Relaxed structures from a DFT study of interstitial Fe at the 90° Shockley partial in Si (Fd-3m)

They can include metastable forms and reference structures, such as a clean host or a free molecule. Learned potentials proposed many of the starting structures, and made any amorphous part.

The host after the guest has left (Si576), relaxed in r2SCAN:
576
Lattice="18.8433 -18.9121 -0.0004 21.0148 18.9121 -0.0003 0 0 15.3992" pbc="T T T"
Si 16.424 -13.024 0.03
Si 23.079 -12.991 0.044
Si 18.645 -12.225 0.029
Si 25.252 -12.155 0.042
Si 11.923 -9.864 0.024
Si 25.225 -9.821 -0.002
Si 7.476 -6.652 0.049
Si 9.708 -5.789 0.045
Si 35.472 0.322 0.026
Si 35.286 2.7 0.044
Si 32.927 6.643 0.037
Si 26.25 9.064 0.007
Si 15.203 9.816 0.005
Si 21.787 9.845 0.003
Si 28.49 9.863 0.036
Si 21.76 12.205 0.035
Si 17.354 12.969 0.044
Si 23.973 12.997 0.044
Si 21.002 -16.155 0.088
Si 16.5 -15.39 0.053
Si 9.7 -3.372 0.065
Si 31.785 -2.862 0.138
Si 5.072 -2.747 0.1
Si 37.82 -0.421 0.078
Si 8.644 2.9 0.129
Si 30.635 3.432 0.116
Si 4.335 3.568 0.095
Si 30.678 5.829 0.071
Si 15.18 12.145 0.062
Si 17.273 15.314 0.094
Si 23.877 15.356 0.079
Si 19.43 16.152 0.072
Si 2.484 0.401 0.171
Si 4.741 -0.392 0.25
Si 9.093 0.622 0.527
Si 31.174 -0.612 0.573
Si 11.36 0.629 1.426
Si 28.96 -0.643 1.536
Si 15.742 -0.4 1.702
Si 26.405 -3.61 1.848
Si 13.151 -3.478 1.826
Si 19.894 -3.55 1.846
Si 28.611 -2.93 1.84
Si 15.451 -2.746 1.827
Si 22.128 -2.743 1.848
Si 22.355 -0.389 1.814
Si 18.004 0.388 1.772
Si 24.585 0.42 1.801
Si 18.279 2.737 1.831
Si 11.771 2.912 1.789
Si 20.514 3.542 1.848
Si 13.985 3.596 1.812
Si 15.287 -9.851 1.923
Si 21.936 -9.855 1.922
Si 28.519 -9.793 1.88
Si 17.519 -9.065 1.917
Si 24.132 -9.048 1.918
Si 30.737 -6.785 1.885
Si 17.556 -6.701 1.881
Si 24.153 -6.707 1.886
Si 13.086 -5.86 1.879
Si 19.789 -5.909 1.879
Si 26.356 -5.942 1.871
Si 24.93 2.762 1.868
Si 27.218 3.522 1.895
Si 14.048 5.935 1.854
Si 20.627 5.901 1.881
Si 27.312 5.892 1.916
Si 16.257 6.693 1.88
Si 22.858 6.698 1.893
Si 9.683 6.803 1.869
Si 16.284 9.034 1.923
Si 22.898 9.06 1.924
Si 11.903 9.812 1.883
Si 18.481 9.837 1.924
Si 25.128 9.85 1.936
Si 17.659 -16.16 1.984
Si 19.864 -15.363 1.995
Si 13.078 -13.033 1.963
Si 19.768 -13.007 1.96
Si 15.304 -12.224 1.953
Si 21.969 -12.209 1.96
Si 10.812 -9.032 1.954
Si 10.829 -6.626 1.956
Si 32.914 -5.979 1.977
Si 6.322 -5.884 1.979
Si 32.853 -3.644 2.049
Si 6.252 -3.512 2.011
Si 34.986 -2.773 2.006
Si 8.472 -2.648 2.025
Si 38.934 0.386 2.009
Si 31.923 2.672 2.03
Si 5.437 2.77 2.029
Si 34.156 3.504 1.984
Si 7.564 3.664 2.04
Si 7.505 5.996 1.972
Si 29.572 6.652 1.985
Si 29.6 9.049 1.97
Si 18.451 12.188 1.961
Si 25.111 12.22 1.963
Si 20.642 13 1.961
Si 20.542 15.358 1.996
Si 22.736 16.152 2.005
Si 1.362 -0.406 2.054
Si 34.556 -0.432 2.09
Si 5.815 0.425 2.192
Si 8.092 -0.31 2.385
Si 32.283 0.334 2.373
Si 12.375 -0.305 3.422
Si 28.014 0.315 3.518
Si 14.668 0.404 3.602
Si 12.029 -2.648 3.742
Si 19.061 -0.406 3.718
Si 25.726 -0.398 3.658
Si 21.306 0.406 3.742
Si 14.99 2.749 3.731
Si 10.769 3.762 3.74
Si 18.634 -9.849 3.847
Si 25.223 -9.824 3.848
Si 14.167 -9.056 3.846
Si 20.849 -9.054 3.844
Si 27.42 -9.048 3.809
Si 14.198 -6.674 3.809
Si 20.882 -6.696 3.81
Si 27.425 -6.728 3.8
Si 29.645 -6.049 3.803
Si 16.452 -5.909 3.802
Si 23.096 -5.892 3.808
Si 29.648 -3.745 3.782
Si 16.551 -3.546 3.761
Si 23.197 -3.535 3.778
Si 18.811 -2.758 3.769
Si 25.416 -2.744 3.765
Si 28.377 2.662 3.778
Si 21.59 2.756 3.779
Si 17.214 3.53 3.759
Si 23.845 3.556 3.796
Si 17.321 5.885 3.799
Si 23.958 5.917 3.821
Si 10.776 6.068 3.783
Si 12.995 6.743 3.785
Si 19.535 6.687 3.809
Si 26.208 6.695 3.84
Si 19.575 9.044 3.842
Si 13 9.064 3.81
Si 15.198 9.835 3.846
Si 21.786 9.847 3.85
Si 20.995 -16.154 3.926
Si 16.541 -15.359 3.913
Si 16.447 -12.998 3.883
Si 23.076 -12.993 3.891
Si 18.663 -12.209 3.882
Si 25.25 -12.158 3.89
Si 11.927 -9.856 3.877
Si 7.477 -6.648 3.902
Si 9.71 -5.789 3.894
Si 9.701 -3.372 3.914
Si 5.075 -2.744 3.943
Si 35.341 2.751 3.919
Si 30.712 3.38 3.936
Si 4.33 3.566 3.939
Si 30.707 5.798 3.906
Si 32.943 6.655 3.889
Si 26.25 9.07 3.863
Si 28.49 9.868 3.892
Si 15.17 12.171 3.894
Si 21.761 12.207 3.878
Si 17.346 12.994 3.882
Si 23.973 13.001 3.889
Si 17.249 15.347 3.921
Si 23.881 15.361 3.921
Si 19.424 16.157 3.924
Si 31.777 -2.876 3.994
Si 37.927 -0.4 3.977
Si 2.468 0.4 3.981
Si 35.659 0.392 3.987
Si 8.644 2.901 3.978
Si 4.732 -0.39 4.076
Si 31.328 -0.598 4.415
Si 9.096 0.623 4.375
Si 11.361 0.631 5.276
Si 29.069 -0.608 5.354
Si 15.736 -0.4 5.558
Si 22.415 -0.389 5.647
Si 17.995 0.389 5.635
Si 24.679 0.404 5.611
Si 11.771 2.914 5.64
Si 28.52 -9.792 5.732
Si 30.742 -6.779 5.738
Si 17.561 -6.695 5.733
Si 24.169 -6.691 5.737
Si 13.087 -5.858 5.73
Si 19.795 -5.904 5.732
Si 26.375 -5.92 5.722
Si 26.44 -3.582 5.695
Si 13.15 -3.477 5.677
Si 19.903 -3.545 5.699
Si 28.656 -2.892 5.687
Si 15.45 -2.746 5.68
Si 22.14 -2.738 5.701
Si 18.273 2.737 5.685
Si 24.966 2.752 5.703
Si 20.507 3.543 5.703
Si 27.267 3.489 5.712
Si 13.984 3.6 5.665
Si 14.046 5.94 5.708
Si 20.624 5.9 5.731
Si 16.255 6.698 5.725
Si 22.853 6.703 5.745
Si 9.682 6.804 5.72
Si 11.904 9.816 5.735
Si 17.696 -16.143 5.842
Si 19.891 -15.348 5.849
Si 13.089 -13.02 5.818
Si 19.786 -12.993 5.812
Si 15.317 -12.214 5.806
Si 21.983 -12.197 5.811
Si 15.294 -9.843 5.775
Si 21.948 -9.843 5.774
Si 17.526 -9.058 5.769
Si 10.815 -9.029 5.806
Si 24.144 -9.035 5.77
Si 10.829 -6.623 5.808
Si 32.923 -5.978 5.828
Si 6.32 -5.876 5.827
Si 34.178 3.521 5.844
Si 27.332 5.87 5.75
Si 7.503 5.996 5.822
Si 29.593 6.63 5.822
Si 16.283 9.041 5.762
Si 29.608 9.036 5.814
Si 22.897 9.065 5.773
Si 18.481 9.842 5.766
Si 25.125 9.858 5.786
Si 18.454 12.195 5.794
Si 25.109 12.226 5.811
Si 20.649 12.996 5.805
Si 20.555 15.351 5.834
Si 22.747 16.152 5.85
Si 32.868 -3.644 5.901
Si 6.252 -3.506 5.858
Si 35.004 -2.768 5.857
Si 8.473 -2.646 5.872
Si 1.435 -0.399 5.908
Si 39.053 0.413 5.869
Si 31.96 2.651 5.891
Si 5.431 2.771 5.876
Si 7.56 3.665 5.889
Si 34.636 -0.418 5.963
Si 5.806 0.424 6.029
Si 8.086 -0.308 6.227
Si 32.361 0.315 6.28
Si 12.368 -0.305 7.274
Si 28.086 0.324 7.367
Si 25.784 -0.391 7.506
Si 14.659 0.403 7.454
Si 29.672 -3.724 7.638
Si 16.554 -3.542 7.612
Si 23.219 -3.525 7.628
Si 18.817 -2.755 7.619
Si 25.445 -2.733 7.617
Si 12.026 -2.648 7.593
Si 19.088 -0.405 7.561
Si 21.348 0.402 7.578
Si 14.988 2.747 7.581
Si 28.402 2.671 7.628
Si 21.601 2.755 7.62
Si 17.21 3.535 7.61
Si 23.859 3.548 7.628
Si 10.767 3.764 7.59
Si 17.318 5.891 7.647
Si 10.775 6.071 7.635
Si 12.992 6.753 7.639
Si 16.462 -12.985 7.735
Si 23.083 -12.986 7.744
Si 18.676 -12.199 7.733
Si 25.256 -12.15 7.743
Si 11.931 -9.851 7.729
Si 18.643 -9.839 7.699
Si 25.23 -9.816 7.7
Si 14.17 -9.051 7.697
Si 20.858 -9.045 7.695
Si 27.427 -9.036 7.661
Si 14.2 -6.67 7.66
Si 20.894 -6.687 7.661
Si 27.438 -6.715 7.652
Si 7.474 -6.645 7.746
Si 29.657 -6.031 7.656
Si 16.455 -5.905 7.652
Si 23.11 -5.881 7.659
Si 9.707 -5.787 7.744
Si 23.963 5.911 7.662
Si 19.534 6.689 7.656
Si 26.214 6.686 7.672
Si 32.952 6.662 7.743
Si 19.576 9.043 7.684
Si 12.998 9.077 7.667
Si 26.251 9.066 7.704
Si 15.204 9.827 7.692
Si 21.787 9.847 7.699
Si 28.489 9.871 7.729
Si 15.188 12.158 7.735
Si 21.764 12.206 7.726
Si 17.364 12.982 7.724
Si 23.976 13.001 7.74
Si 21.005 -16.148 7.785
Si 16.566 -15.343 7.767
Si 9.698 -3.37 7.764
Si 5.078 -2.743 7.794
Si 38.029 -0.397 7.799
Si 2.508 0.409 7.843
Si 35.807 0.419 7.782
Si 35.375 2.762 7.768
Si 8.64 2.903 7.828
Si 30.741 3.376 7.788
Si 4.338 3.573 7.794
Si 30.72 5.797 7.757
Si 17.284 15.332 7.754
Si 23.885 15.359 7.771
Si 19.454 16.152 7.762
Si 31.812 -2.885 7.859
Si 4.756 -0.387 7.934
Si 9.082 0.623 8.226
Si 31.415 -0.61 8.342
Si 11.351 0.629 9.126
Si 29.139 -0.581 9.229
Si 15.739 -0.399 9.401
Si 13.149 -3.476 9.527
Si 19.911 -3.541 9.547
Si 28.685 -2.856 9.544
Si 15.448 -2.745 9.528
Si 22.151 -2.734 9.549
Si 22.442 -0.387 9.497
Si 18.001 0.39 9.471
Si 24.718 0.403 9.463
Si 18.278 2.74 9.529
Si 24.964 2.755 9.546
Si 11.767 2.911 9.489
Si 20.514 3.545 9.546
Si 27.253 3.501 9.543
Si 13.982 3.596 9.512
Si 15.298 -9.838 9.626
Si 21.953 -9.838 9.626
Si 28.525 -9.78 9.585
Si 17.53 -9.054 9.619
Si 24.15 -9.026 9.621
Si 17.565 -6.692 9.582
Si 24.182 -6.681 9.589
Si 30.748 -6.744 9.603
Si 13.086 -5.857 9.58
Si 19.799 -5.9 9.581
Si 26.39 -5.904 9.575
Si 26.468 -3.566 9.551
Si 14.047 5.935 9.554
Si 20.626 5.903 9.578
Si 27.326 5.878 9.591
Si 16.254 6.698 9.577
Si 22.858 6.699 9.589
Si 29.579 6.657 9.648
Si 9.685 6.813 9.573
Si 16.284 9.04 9.615
Si 22.898 9.061 9.621
Si 11.903 9.843 9.594
Si 18.487 9.828 9.612
Si 25.127 9.851 9.633
Si 18.465 12.174 9.636
Si 17.695 -16.145 9.702
Si 19.891 -15.346 9.706
Si 13.103 -13.015 9.669
Si 19.787 -12.991 9.666
Si 15.326 -12.207 9.658
Si 21.985 -12.192 9.664
Si 10.813 -9.026 9.654
Si 10.828 -6.621 9.658
Si 32.95 -6 9.671
Si 6.32 -5.881 9.677
Si 32.929 -3.677 9.739
Si 6.249 -3.509 9.711
Si 35.054 -2.78 9.681
Si 8.469 -2.646 9.725
Si 34.829 -0.409 9.71
Si 39.09 0.415 9.721
Si 5.436 2.774 9.731
Si 34.204 3.526 9.698
Si 7.564 3.669 9.742
Si 7.508 6.003 9.675
Si 29.602 9.053 9.652
Si 25.109 12.222 9.662
Si 20.655 12.991 9.655
Si 20.564 15.346 9.683
Si 22.754 16.151 9.701
Si 1.46 -0.397 9.761
Si 31.994 2.666 9.75
Si 5.805 0.426 9.896
Si 8.084 -0.308 10.086
Si 32.628 0.363 10.071
Si 12.369 -0.305 11.121
Si 28.148 0.344 11.251
Si 14.663 0.404 11.3
Si 12.025 -2.647 11.443
Si 19.079 -0.404 11.4
Si 25.821 -0.391 11.368
Si 21.333 0.405 11.409
Si 14.99 2.748 11.428
Si 10.768 3.762 11.44
Si 18.637 -9.847 11.549
Si 25.246 -9.796 11.55
Si 14.165 -9.055 11.546
Si 20.854 -9.048 11.545
Si 27.445 -9.002 11.512
Si 14.198 -6.673 11.51
Si 20.892 -6.689 11.51
Si 27.474 -6.667 11.506
Si 16.452 -5.908 11.501
Si 23.109 -5.88 11.508
Si 29.691 -5.923 11.519
Si 29.738 -3.576 11.519
Si 16.552 -3.544 11.459
Si 23.223 -3.523 11.477
Si 18.813 -2.756 11.463
Si 25.453 -2.729 11.469
Si 28.372 2.7 11.462
Si 21.601 2.756 11.467
Si 17.213 3.534 11.457
Si 23.86 3.548 11.475
Si 17.32 5.89 11.497
Si 23.963 5.911 11.511
Si 10.776 6.067 11.482
Si 12.995 6.744 11.484
Si 19.536 6.69 11.507
Si 26.215 6.684 11.523
Si 19.575 9.047 11.54
Si 13.002 9.065 11.508
Si 15.204 9.825 11.549
Si 21.007 -16.149 11.639
Si 16.542 -15.363 11.628
Si 16.449 -13.003 11.589
Si 23.089 -12.979 11.595
Si 18.665 -12.208 11.586
Si 25.262 -12.136 11.593
Si 11.928 -9.853 11.578
Si 7.474 -6.65 11.598
Si 9.706 -5.787 11.594
Si 9.697 -3.371 11.615
Si 5.073 -2.745 11.649
Si 38.072 -0.406 11.649
Si 35.865 0.378 11.627
Si 35.35 2.714 11.634
Si 30.674 3.444 11.581
Si 4.34 3.577 11.646
Si 30.697 5.839 11.574
Si 32.939 6.659 11.583
Si 26.251 9.063 11.555
Si 21.788 9.845 11.55
Si 28.489 9.866 11.582
Si 15.186 12.156 11.6
Si 21.762 12.204 11.581
Si 17.375 12.949 11.563
Si 23.974 12.999 11.592
Si 17.303 15.284 11.581
Si 23.88 15.359 11.627
Si 19.46 16.141 11.614
Si 31.947 -2.852 11.695
Si 2.483 0.405 11.721
Si 8.642 2.901 11.679
Si 4.74 -0.389 11.798
Si 9.088 0.622 12.079
Si 32.491 -0.616 12.234
Si 11.357 0.629 12.976
Si 15.741 -0.399 13.249
Si 22.406 -0.39 13.327
Si 28.934 -0.421 13.314
Si 18.002 0.39 13.318
Si 24.668 0.404 13.288
Si 11.771 2.911 13.339
Si 28.521 -9.791 13.429
Si 30.741 -6.777 13.432
Si 17.55 -6.711 13.43
Si 24.184 -6.673 13.437
Si 13.085 -5.858 13.429
Si 19.786 -5.913 13.427
Si 26.393 -5.883 13.425
Si 19.898 -3.551 13.392
Si 13.149 -3.476 13.376
Si 26.483 -3.536 13.406
Si 28.699 -2.779 13.437
Si 15.449 -2.745 13.376
Si 22.135 -2.741 13.39
Si 34.645 -0.605 13.35
Si 18.278 2.739 13.379
Si 24.956 2.752 13.398
Si 20.514 3.544 13.395
Si 27.249 3.497 13.41
Si 13.985 3.596 13.362
Si 14.049 5.935 13.404
Si 20.627 5.902 13.429
Si 27.323 5.875 13.448
Si 16.257 6.696 13.428
Si 22.858 6.699 13.44
Si 9.683 6.804 13.418
Si 11.901 9.817 13.427
Si 19.783 -12.997 13.515
Si 15.269 -12.265 13.503
Si 21.982 -12.194 13.513
Si 15.269 -9.878 13.474
Si 21.953 -9.838 13.473
Si 17.506 -9.08 13.467
Si 10.811 -9.028 13.504
Si 24.151 -9.021 13.469
Si 10.827 -6.623 13.507
Si 32.931 -6.019 13.547
Si 6.32 -5.883 13.529
Si 35.079 -2.895 13.525
Si 34.054 3.392 13.529
Si 34.042 5.807 13.508
Si 7.505 5.997 13.522
Si 29.581 6.641 13.511
Si 16.284 9.038 13.469
Si 29.602 9.042 13.508
Si 22.897 9.061 13.473
Si 18.483 9.838 13.472
Si 25.127 9.851 13.484
Si 18.454 12.189 13.506
Si 25.109 12.22 13.513
Si 20.649 12.991 13.512
Si 20.55 15.345 13.546
Si 17.689 -16.156 13.552
Si 19.885 -15.353 13.555
Si 32.911 -3.699 13.626
Si 6.249 -3.511 13.563
Si 8.47 -2.647 13.576
Si 1.416 -0.404 13.644
Si 39.021 0.397 13.621
Si 31.706 2.663 13.573
Si 5.435 2.771 13.581
Si 7.563 3.665 13.591
Si 22.741 16.148 13.56
Si 5.805 0.423 13.748
Si 31.107 0.363 13.808
Si 8.086 -0.31 13.937
Si 12.374 -0.305 14.971
Si 14.667 0.403 15.15
Si 27.812 0.372 15.196
Si 27.428 -6.723 15.348
Si 29.647 -6.047 15.349
Si 16.45 -5.911 15.349
Si 29.663 -3.741 15.344
Si 16.551 -3.546 15.307
Si 23.19 -3.541 15.323
Si 18.813 -2.758 15.313
Si 25.406 -2.746 15.319
Si 12.028 -2.648 15.292
Si 19.077 -0.406 15.25
Si 25.599 -0.392 15.266
Si 21.331 0.403 15.263
Si 14.992 2.747 15.279
Si 21.597 2.754 15.318
Si 17.215 3.532 15.308
Si 23.855 3.549 15.328
Si 10.769 3.762 15.289
Si 17.321 5.888 15.348
Si 10.776 6.067 15.331
Si 12.994 6.744 15.332
Si 18.625 -9.862 15.395
Si 14.161 -9.062 15.394
Si 20.842 -9.061 15.391
Si 27.422 -9.043 15.356
Si 14.196 -6.678 15.357
Si 20.877 -6.702 15.357
Si 23.091 -5.895 15.355
Si 28.307 2.696 15.375
Si 23.962 5.911 15.362
Si 19.536 6.689 15.358
Si 26.214 6.685 15.378
Si 19.574 9.046 15.393
Si 12.999 9.065 15.356
